Relaxed structures from a DFT study of CH2CCCHCHCHC adsorbed on Rh(211)

They can include metastable forms and reference structures, such as a clean host or a free molecule. Learned potentials proposed many of the starting structures, and made any amorphous part.

A slab (C7H5Rh72), relaxed in rev-vdW-DF2 with the first 36 atoms held:
84
Lattice="10.4379 0 0 -2.0876 10.227 0 0 0 25" pbc="T T F"
Rh 9.394 0.852 6
Rh 7.307 2.557 6
Rh 5.219 4.261 6
Rh 3.131 5.966 6
Rh 1.044 7.67 6
Rh -1.044 9.375 6
Rh 3.479 0 6.778
Rh 1.392 1.704 6.778
Rh -0.696 3.409 6.778
Rh 7.654 5.114 6.778
Rh 5.567 6.818 6.778
Rh 3.479 8.523 6.778
Rh 5.915 0.852 7.556
Rh 3.827 2.557 7.556
Rh 1.74 4.261 7.556
Rh -0.348 5.966 7.556
Rh 8.002 7.67 7.556
Rh 5.915 9.375 7.556
Rh 0 0 8.334
Rh 8.35 1.704 8.334
Rh 6.263 3.409 8.334
Rh 4.175 5.114 8.334
Rh 2.088 6.818 8.334
Rh 0 8.523 8.334
Rh 2.436 0.852 9.112
Rh 0.348 2.557 9.112
Rh 8.698 4.261 9.112
Rh 6.611 5.966 9.112
Rh 4.523 7.67 9.112
Rh 2.436 9.375 9.112
Rh 6.959 0 9.89
Rh 4.871 1.704 9.89
Rh 2.783 3.409 9.89
Rh 0.696 5.114 9.89
Rh -1.392 6.818 9.89
Rh 6.959 8.523 9.89
Rh 9.4 0.835 10.628
Rh 7.295 2.548 10.631
Rh 5.201 4.253 10.647
Rh 1.038 7.666 10.644
Rh -1.045 9.364 10.639
Rh 3.123 5.961 10.651
Rh 1.36 1.691 11.417
Rh 9.735 3.407 11.396
Rh 7.63 5.088 11.436
Rh 5.548 6.794 11.419
Rh 3.466 8.504 11.403
Rh 1.367 10.209 11.41
Rh 5.908 0.841 12.183
Rh 3.807 2.553 12.185
Rh 1.744 4.275 12.183
Rh -0.345 5.962 12.173
Rh 7.992 7.641 12.186
Rh 5.917 9.383 12.178
Rh 8.333 1.668 12.928
Rh 6.285 3.408 13.018
Rh 2.089 6.822 13.036
Rh -0.004 8.508 13.036
Rh -2.067 10.189 13
Rh 4.153 5.121 13.093
Rh 2.395 0.837 13.716
Rh 4.497 7.756 13.709
Rh 2.424 9.36 13.693
Rh 0.343 2.522 13.815
Rh 8.687 4.281 13.827
Rh 6.573 6.021 13.88
Rh 2.707 3.364 14.447
Rh 0.704 5.128 14.432
Rh 9.034 6.794 14.429
Rh 6.962 8.551 14.415
Rh 7 0.065 14.537
Rh 4.759 1.612 14.498
C 8.95 2.488 14.641
C 5.704 3.445 14.94
C 5.059 4.724 14.899
C 8.361 1.595 15.611
C 5.429 5.809 15.747
H 4.719 6.629 15.917
C 5.966 2.567 16.03
H 9.086 0.959 16.136
C 7.042 1.602 16.18
H 6.115 5.617 16.583
H 5.369 2.733 16.937
H 6.954 1.005 17.095

A slab (C7H5Rh72), relaxed in rev-vdW-DF2 with the first 36 atoms held:
84
Lattice="10.4379 0 0 -2.0876 10.227 0 0 0 25" pbc="T T F"
Rh 9.394 0.852 6
Rh 7.307 2.557 6
Rh 5.219 4.261 6
Rh 3.131 5.966 6
Rh 1.044 7.67 6
Rh -1.044 9.375 6
Rh 3.479 0 6.778
Rh 1.392 1.704 6.778
Rh -0.696 3.409 6.778
Rh 7.654 5.114 6.778
Rh 5.567 6.818 6.778
Rh 3.479 8.523 6.778
Rh 5.915 0.852 7.556
Rh 3.827 2.557 7.556
Rh 1.74 4.261 7.556
Rh -0.348 5.966 7.556
Rh 8.002 7.67 7.556
Rh 5.915 9.375 7.556
Rh 0 0 8.334
Rh 8.35 1.704 8.334
Rh 6.263 3.409 8.334
Rh 4.175 5.114 8.334
Rh 2.088 6.818 8.334
Rh 0 8.523 8.334
Rh 2.436 0.852 9.112
Rh 0.348 2.557 9.112
Rh 8.698 4.261 9.112
Rh 6.611 5.966 9.112
Rh 4.523 7.67 9.112
Rh 2.436 9.375 9.112
Rh 6.959 0 9.89
Rh 4.871 1.704 9.89
Rh 2.783 3.409 9.89
Rh 0.696 5.114 9.89
Rh -1.392 6.818 9.89
Rh 6.959 8.523 9.89
Rh 9.39 0.837 10.637
Rh 7.286 2.553 10.631
Rh 5.199 4.248 10.644
Rh 3.129 5.963 10.641
Rh -1.057 9.352 10.645
Rh 1.036 7.662 10.651
Rh 1.361 1.675 11.425
Rh 9.739 3.403 11.396
Rh 7.643 5.083 11.419
Rh 5.558 6.792 11.416
Rh 3.464 8.502 11.401
Rh 1.362 10.193 11.424
Rh 5.92 0.848 12.188
Rh 3.819 2.553 12.178
Rh 1.735 4.273 12.174
Rh -0.335 5.96 12.184
Rh 8.003 7.657 12.184
Rh 5.907 9.367 12.184
Rh 8.321 1.666 12.927
Rh 6.228 3.421 13.001
Rh 4.163 5.117 13.028
Rh 2.089 6.831 13.024
Rh 0.024 0.017 13.068
Rh 0.023 8.55 13.123
Rh 6.608 5.922 13.721
Rh 4.499 7.665 13.698
Rh 2.501 9.383 13.726
Rh 2.477 0.886 13.75
Rh 0.368 2.55 13.823
Rh 8.659 4.236 13.793
Rh 4.865 1.694 14.421
Rh 2.767 3.394 14.421
Rh 0.719 5.11 14.427
Rh 7.005 0.051 14.539
Rh 9.051 6.725 14.51
Rh 6.861 8.39 14.492
C 9.001 2.442 14.638
C -0.744 8.742 14.992
C -1.893 9.613 14.968
C 8.258 1.686 15.614
C -0.316 7.85 16.015
C 7.588 9.735 16.028
H 7.492 2.264 16.147
H 0.735 7.56 16.074
C 8.541 0.399 16.18
H 7.795 9.142 16.93
H -0.863 7.821 16.967
H 7.97 0.193 17.092

A slab (C7H5Rh72), relaxed in rev-vdW-DF2 with the first 36 atoms held:
84
Lattice="10.4379 0 0 -2.0876 10.227 0 0 0 25" pbc="T T F"
Rh 9.394 0.852 6
Rh 7.307 2.557 6
Rh 5.219 4.261 6
Rh 3.131 5.966 6
Rh 1.044 7.67 6
Rh -1.044 9.375 6
Rh 3.479 0 6.778
Rh 1.392 1.704 6.778
Rh -0.696 3.409 6.778
Rh 7.654 5.114 6.778
Rh 5.567 6.818 6.778
Rh 3.479 8.523 6.778
Rh 5.915 0.852 7.556
Rh 3.827 2.557 7.556
Rh 1.74 4.261 7.556
Rh -0.348 5.966 7.556
Rh 8.002 7.67 7.556
Rh 5.915 9.375 7.556
Rh 0 0 8.334
Rh 8.35 1.704 8.334
Rh 6.263 3.409 8.334
Rh 4.175 5.114 8.334
Rh 2.088 6.818 8.334
Rh 0 8.523 8.334
Rh 2.436 0.852 9.112
Rh 0.348 2.557 9.112
Rh 8.698 4.261 9.112
Rh 6.611 5.966 9.112
Rh 4.523 7.67 9.112
Rh 2.436 9.375 9.112
Rh 6.959 0 9.89
Rh 4.871 1.704 9.89
Rh 2.783 3.409 9.89
Rh 0.696 5.114 9.89
Rh -1.392 6.818 9.89
Rh 6.959 8.523 9.89
Rh 7.302 2.548 10.648
Rh 5.22 4.257 10.64
Rh 3.126 5.952 10.633
Rh 1.035 7.66 10.635
Rh 9.384 0.836 10.664
Rh -1.06 9.365 10.662
Rh 1.372 1.678 11.414
Rh 9.721 3.381 11.408
Rh 7.635 5.094 11.411
Rh 5.549 6.805 11.406
Rh 3.446 8.505 11.415
Rh 1.373 10.202 11.409
Rh -0.367 5.952 12.15
Rh 5.898 0.82 12.19
Rh 3.834 2.564 12.166
Rh 1.737 4.261 12.17
Rh 7.993 7.661 12.192
Rh 5.921 9.379 12.187
Rh 8.358 1.694 13.034
Rh 6.269 3.409 13.034
Rh 4.17 5.118 13.02
Rh 2.072 6.826 12.998
Rh -0.016 8.515 13.117
Rh -2.073 10.212 13.186
Rh 0.327 2.574 13.695
Rh 8.682 4.246 13.713
Rh 6.571 5.916 13.697
Rh 4.505 7.645 13.681
Rh 2.482 0.948 13.756
Rh 2.439 9.387 13.928
Rh 4.902 1.748 14.418
Rh 2.749 3.437 14.416
Rh 0.691 5.126 14.438
Rh 4.866 10.206 14.425
Rh -1.367 6.748 14.525
Rh 6.798 8.472 14.499
C 0.806 7.203 14.603
C -0.944 9.386 14.777
C 1.598 8.045 15.495
C 8.612 8.476 15.459
C 0.083 10.128 15.531
C 1.329 9.411 15.841
H 2.38 7.539 16.074
H 1.815 0.572 16.329
C 7.654 8.713 16.472
H 1.931 9.834 16.651
H 7.537 9.724 16.88
H 7.315 7.896 17.113

A slab (C7H5Rh72), relaxed in rev-vdW-DF2 with the first 36 atoms held:
84
Lattice="10.4379 0 0 -2.0876 10.227 0 0 0 25" pbc="T T F"
Rh 9.394 0.852 6
Rh 7.307 2.557 6
Rh 5.219 4.261 6
Rh 3.131 5.966 6
Rh 1.044 7.67 6
Rh -1.044 9.375 6
Rh 3.479 0 6.778
Rh 1.392 1.704 6.778
Rh -0.696 3.409 6.778
Rh 7.654 5.114 6.778
Rh 5.567 6.818 6.778
Rh 3.479 8.523 6.778
Rh 5.915 0.852 7.556
Rh 3.827 2.557 7.556
Rh 1.74 4.261 7.556
Rh -0.348 5.966 7.556
Rh 8.002 7.67 7.556
Rh 5.915 9.375 7.556
Rh 0 0 8.334
Rh 8.35 1.704 8.334
Rh 6.263 3.409 8.334
Rh 4.175 5.114 8.334
Rh 2.088 6.818 8.334
Rh 0 8.523 8.334
Rh 2.436 0.852 9.112
Rh 0.348 2.557 9.112
Rh 8.698 4.261 9.112
Rh 6.611 5.966 9.112
Rh 4.523 7.67 9.112
Rh 2.436 9.375 9.112
Rh 6.959 0 9.89
Rh 4.871 1.704 9.89
Rh 2.783 3.409 9.89
Rh 0.696 5.114 9.89
Rh -1.392 6.818 9.89
Rh 6.959 8.523 9.89
Rh 3.134 5.96 10.635
Rh 1.044 7.663 10.635
Rh -1.044 9.35 10.626
Rh 9.378 0.845 10.655
Rh 7.29 2.548 10.667
Rh 5.208 4.243 10.656
Rh 1.37 1.687 11.404
Rh 9.72 3.384 11.426
Rh 7.636 5.092 11.407
Rh 5.55 6.787 11.394
Rh 3.466 8.503 11.4
Rh 1.372 10.206 11.4
Rh 5.917 0.847 12.191
Rh 3.837 2.554 12.18
Rh 1.745 4.264 12.164
Rh -0.346 5.969 12.169
Rh 7.987 7.694 12.19
Rh 5.89 9.364 12.184
Rh 4.189 5.081 13.029
Rh 2.081 6.801 13.018
Rh -0.003 8.529 13.016
Rh 8.349 10.215 13.007
Rh 6.278 3.407 13.14
Rh 8.336 1.714 13.252
Rh 2.455 0.826 13.704
Rh 6.604 6.014 13.702
Rh 4.501 7.581 13.674
Rh 2.369 9.309 13.674
Rh 0.39 2.537 13.837
Rh 8.739 4.364 13.772
Rh 2.772 3.361 14.416
Rh 0.707 5.094 14.416
Rh -1.39 6.855 14.416
C 9.716 1.04 14.549
Rh 4.792 1.668 14.502
Rh 6.942 8.552 14.5
Rh 4.714 10.038 14.476
C 7.222 2.749 14.852
C 6.598 1.625 15.442
C 7.979 3.761 15.599
C 9.52 0.196 15.706
H 7.364 4.539 16.077
H 8.353 10.128 16.228
H 8.749 3.363 16.279
C 7.024 0.646 16.417
C 6.212 10.213 16.444
H 6.306 0.317 17.173
H 6.31 9.49 17.262
